Relaxed surfaces of AgPd7S8 (P2/m)

Miller indices refer to the conventional cell with roughly a = 6.5 Å, b = 6.7 Å, c = 6.5 Å, beta = 90.5°. A slab's termination, or an adsorbate's site, needn't be the most stable one. Unless it was free, the lattice is the bulk crystal's, which may come from another functional.

A (100) slab with H added as an adsorbate (4 Ag, 1 H, 28 Pd and 32 S atoms), relaxed in r2SCAN with the first 33 atoms held:
65
Lattice="9.2908 0 0 0.2466 9.2876 0 0 0 27.4809" pbc="T T F"
Ag 0.597 8.928 6.398
Pd 2.524 2.438 7.098
Pd 7.033 6.829 7.098
S 0.198 2.056 7.173
S 3.058 4.691 7.232
S 4.767 6.355 7.232
S 7.477 9.145 7.173
Pd 7.075 2.276 7.575
Pd 2.485 6.988 7.609
S 2.558 0.019 7.901
S 9.451 6.731 7.901
S 4.785 2.139 7.953
S 7.272 4.562 7.953
Pd 4.527 0.147 9.138
Pd 9.27 4.766 9.138
Pd 1.039 1.238 9.252
Pd 3.629 3.713 9.319
Pd 5.73 5.759 9.319
Pd 8.273 8.282 9.252
S 6.468 0.315 10.431
S 9.051 2.83 10.431
S 1.953 4.972 10.423
S 4.516 7.467 10.423
Pd 6.772 2.586 10.922
Pd 2.234 7.247 10.878
S 1.889 0.297 11.231
S 9.191 7.407 11.231
S 4.441 2.755 11.287
S 6.666 4.921 11.287
Pd 1.022 3.738 12.216
Pd 5.774 8.365 12.216
Ag 9.1 0.196 12.456
Ag 4.589 4.829 12.525
Pd 3.373 1.299 12.768
Pd 8.173 5.946 12.752
S 7.034 0.078 13.739
S 9.259 2.253 13.708
S 2.495 4.739 13.748
S 4.724 6.907 13.713
Pd 6.925 2.414 14.06
Pd 2.399 7.079 14.08
S 2.452 0.06 14.545
S 7.257 4.681 14.493
S 4.637 2.215 14.571
S 9.406 6.854 14.577
Pd 5.699 5.982 15.625
Pd 0.84 1.327 15.682
Pd 3.398 3.883 15.734
Pd 8.127 8.494 15.738
Pd 4.394 0.273 15.846
Pd 9.173 4.876 15.847
S 8.942 2.848 17.033
S 4.402 7.524 16.983
S 6.363 0.449 17.085
S 1.852 5.08 17.083
Pd 6.589 2.754 17.478
Pd 2.109 7.426 17.486
S 6.807 5.141 17.556
S 1.632 0.515 17.745
Pd 1.933 2.799 17.909
S 4.239 3.207 17.865
S 8.96 7.703 17.87
Pd 6.561 7.494 17.956
H 9.1 8.922 18.442
Ag 4.469 5.558 18.666

A (100) slab with H added as an adsorbate (4 Ag, 1 H, 28 Pd and 32 S atoms), relaxed in r2SCAN with the first 33 atoms held:
65
Lattice="9.2908 0 0 0.2466 9.2876 0 0 0 27.4809" pbc="T T F"
Ag 0.597 8.928 6.398
Pd 2.524 2.438 7.098
Pd 7.033 6.829 7.098
S 0.198 2.056 7.173
S 3.058 4.691 7.232
S 4.767 6.355 7.232
S 7.477 9.145 7.173
Pd 7.075 2.276 7.575
Pd 2.485 6.988 7.609
S 2.558 0.019 7.901
S 9.451 6.731 7.901
S 4.785 2.139 7.953
S 7.272 4.562 7.953
Pd 4.527 0.147 9.138
Pd 9.27 4.766 9.138
Pd 1.039 1.238 9.252
Pd 3.629 3.713 9.319
Pd 5.73 5.759 9.319
Pd 8.273 8.282 9.252
S 6.468 0.315 10.431
S 9.051 2.83 10.431
S 1.953 4.972 10.423
S 4.516 7.467 10.423
Pd 6.772 2.586 10.922
Pd 2.234 7.247 10.878
S 1.889 0.297 11.231
S 9.191 7.407 11.231
S 4.441 2.755 11.287
S 6.666 4.921 11.287
Pd 1.022 3.738 12.216
Pd 5.774 8.365 12.216
Ag 9.1 0.196 12.456
Ag 4.589 4.829 12.525
Pd 3.375 1.292 12.764
Pd 8.156 5.948 12.764
S 7.032 0.093 13.713
S 9.258 2.26 13.713
S 2.503 4.739 13.737
S 4.734 6.911 13.737
Pd 6.924 2.43 14.064
Pd 2.401 7.075 14.087
S 4.643 2.202 14.549
S 7.213 4.704 14.549
S 2.448 0.065 14.556
S 9.408 6.842 14.556
Pd 0.83 1.354 15.684
Pd 3.382 3.822 15.707
Pd 5.627 6.008 15.707
Pd 8.162 8.493 15.684
Pd 4.412 0.269 15.838
Pd 9.151 4.884 15.838
S 6.408 0.452 17.04
S 8.916 2.894 17.04
S 1.847 5.05 17.045
S 4.44 7.576 17.045
Pd 6.612 2.751 17.461
Pd 2.116 7.368 17.473
S 1.556 0.493 17.793
S 4.199 3.043 17.801
S 6.385 5.171 17.801
S 9.003 7.745 17.793
Pd 1.86 2.789 17.926
Pd 6.7 7.502 17.926
H 0.352 9.179 18.145
Ag 3.988 5.446 18.698

A (100) slab with S added as an adsorbate (4 Ag, 28 Pd and 33 S atoms), relaxed in r2SCAN with the first 33 atoms held:
65
Lattice="9.2908 0 0 0.2466 9.2876 0 0 0 27.4809" pbc="T T F"
Ag 0.597 8.928 6.398
Pd 2.524 2.438 7.098
Pd 7.033 6.829 7.098
S 0.198 2.056 7.173
S 3.058 4.691 7.232
S 4.767 6.355 7.232
S 7.477 9.145 7.173
Pd 7.075 2.276 7.575
Pd 2.485 6.988 7.609
S 2.558 0.019 7.901
S 9.451 6.731 7.901
S 4.785 2.139 7.953
S 7.272 4.562 7.953
Pd 4.527 0.147 9.138
Pd 9.27 4.766 9.138
Pd 1.039 1.238 9.252
Pd 3.629 3.713 9.319
Pd 5.73 5.759 9.319
Pd 8.273 8.282 9.252
S 6.468 0.315 10.431
S 9.051 2.83 10.431
S 1.953 4.972 10.423
S 4.516 7.467 10.423
Pd 6.772 2.586 10.922
Pd 2.234 7.247 10.878
S 1.889 0.297 11.231
S 9.191 7.407 11.231
S 4.441 2.755 11.287
S 6.666 4.921 11.287
Pd 1.022 3.738 12.216
Pd 5.774 8.365 12.216
Ag 9.1 0.196 12.456
Ag 4.589 4.829 12.525
Pd 8.154 5.949 12.749
Pd 3.372 1.28 12.766
S 7.023 0.106 13.681
S 9.276 2.272 13.721
S 2.513 4.716 13.76
S 4.742 6.909 13.759
Pd 6.932 2.432 14.055
Pd 2.412 7.066 14.111
S 4.654 2.173 14.533
S 7.194 4.719 14.534
S 9.415 6.86 14.521
S 2.426 0.06 14.587
Pd 8.184 8.537 15.626
Pd 0.771 1.341 15.743
Pd 3.352 3.711 15.745
Pd 5.661 6.033 15.74
Pd 4.409 0.255 15.837
Pd 9.144 4.91 15.787
S 6.434 0.506 16.995
S 8.842 2.936 16.988
S 1.844 4.995 16.989
S 4.481 7.573 17.102
Pd 2.162 7.255 17.443
Pd 6.576 2.829 17.49
S 4.222 2.633 17.713
S 9.191 7.928 17.689
S 1.071 0.217 17.799
S 6.449 5.206 17.806
Pd 6.811 7.633 17.935
Pd 1.322 3.26 18.422
Ag 4.21 5.759 18.915
S 3.408 3.488 19.436

A (100) slab with S added as an adsorbate (4 Ag, 28 Pd and 33 S atoms), relaxed in r2SCAN with the first 33 atoms held:
65
Lattice="9.2908 0 0 0.2466 9.2876 0 0 0 27.4809" pbc="T T F"
Ag 0.597 8.928 6.398
Pd 2.524 2.438 7.098
Pd 7.033 6.829 7.098
S 0.198 2.056 7.173
S 3.058 4.691 7.232
S 4.767 6.355 7.232
S 7.477 9.145 7.173
Pd 7.075 2.276 7.575
Pd 2.485 6.988 7.609
S 2.558 0.019 7.901
S 9.451 6.731 7.901
S 4.785 2.139 7.953
S 7.272 4.562 7.953
Pd 4.527 0.147 9.138
Pd 9.27 4.766 9.138
Pd 1.039 1.238 9.252
Pd 3.629 3.713 9.319
Pd 5.73 5.759 9.319
Pd 8.273 8.282 9.252
S 6.468 0.315 10.431
S 9.051 2.83 10.431
S 1.953 4.972 10.423
S 4.516 7.467 10.423
Pd 6.772 2.586 10.922
Pd 2.234 7.247 10.878
S 1.889 0.297 11.231
S 9.191 7.407 11.231
S 4.441 2.755 11.287
S 6.666 4.921 11.287
Pd 1.022 3.738 12.216
Pd 5.774 8.365 12.216
Ag 9.1 0.196 12.456
Ag 4.589 4.829 12.525
Pd 3.371 1.293 12.763
Pd 8.155 5.952 12.763
S 7.032 0.093 13.713
S 9.257 2.261 13.713
S 2.502 4.74 13.738
S 4.733 6.912 13.738
Pd 6.924 2.431 14.061
Pd 2.4 7.076 14.102
S 4.642 2.197 14.54
S 7.218 4.705 14.54
S 2.427 0.069 14.564
S 9.404 6.864 14.564
Pd 0.807 1.364 15.705
Pd 3.378 3.799 15.702
Pd 5.65 6.012 15.702
Pd 8.153 8.517 15.705
Pd 4.393 0.271 15.833
Pd 9.15 4.904 15.833
S 6.39 0.473 17.026
S 8.895 2.913 17.026
S 1.855 5.032 17.033
S 4.458 7.567 17.033
Pd 6.594 2.77 17.459
Pd 2.159 7.323 17.454
S 1.628 0.483 17.841
S 4.192 2.979 17.783
S 6.449 5.176 17.783
S 9.012 7.673 17.841
Pd 1.812 2.82 17.923
Pd 6.671 7.551 17.923
Ag 4.037 5.395 18.639
S 9.225 0.067 18.973

A (100) slab (4 Ag, 28 Pd and 32 S atoms), relaxed in r2SCAN with the first 33 atoms held:
64
Lattice="9.2908 0 0 0.2466 9.2876 0 0 0 27.4809" pbc="T T F"
Ag 0.597 8.928 6.398
Pd 2.524 2.438 7.098
Pd 7.033 6.829 7.098
S 0.198 2.056 7.173
S 3.058 4.691 7.232
S 4.767 6.355 7.232
S 7.477 9.145 7.173
Pd 7.075 2.276 7.575
Pd 2.485 6.988 7.609
S 2.558 0.019 7.901
S 9.451 6.731 7.901
S 4.785 2.139 7.953
S 7.272 4.562 7.953
Pd 4.527 0.147 9.138
Pd 9.27 4.766 9.138
Pd 1.039 1.238 9.252
Pd 3.629 3.713 9.319
Pd 5.73 5.759 9.319
Pd 8.273 8.282 9.252
S 6.468 0.315 10.431
S 9.051 2.83 10.431
S 1.953 4.972 10.423
S 4.516 7.467 10.423
Pd 6.772 2.586 10.922
Pd 2.234 7.247 10.878
S 1.889 0.297 11.231
S 9.191 7.407 11.231
S 4.441 2.755 11.287
S 6.666 4.921 11.287
Pd 1.022 3.738 12.216
Pd 5.774 8.365 12.216
Ag 9.1 0.196 12.456
Ag 4.589 4.829 12.525
Pd 3.374 1.289 12.765
Pd 8.161 5.948 12.766
S 7.023 0.1 13.697
S 9.247 2.27 13.693
S 2.509 4.728 13.749
S 4.745 6.904 13.749
Pd 6.916 2.436 14.057
Pd 2.412 7.065 14.102
S 4.638 2.194 14.55
S 2.447 0.053 14.557
S 7.223 4.707 14.55
S 9.421 6.843 14.559
Pd 0.772 1.312 15.658
Pd 3.359 3.786 15.726
Pd 5.666 6.027 15.725
Pd 8.21 8.551 15.665
Pd 4.42 0.257 15.842
Pd 9.165 4.875 15.843
S 6.418 0.461 17.028
S 8.907 2.882 17.029
S 1.842 5.004 17.083
S 4.487 7.579 17.079
Pd 6.616 2.747 17.408
Pd 2.16 7.324 17.374
S 1.344 0.334 17.741
S 4.199 2.965 17.804
S 6.464 5.165 17.805
S 9.164 7.948 17.755
Pd 1.877 2.581 17.886
Pd 6.898 7.481 17.882
Ag 4.051 5.38 18.578
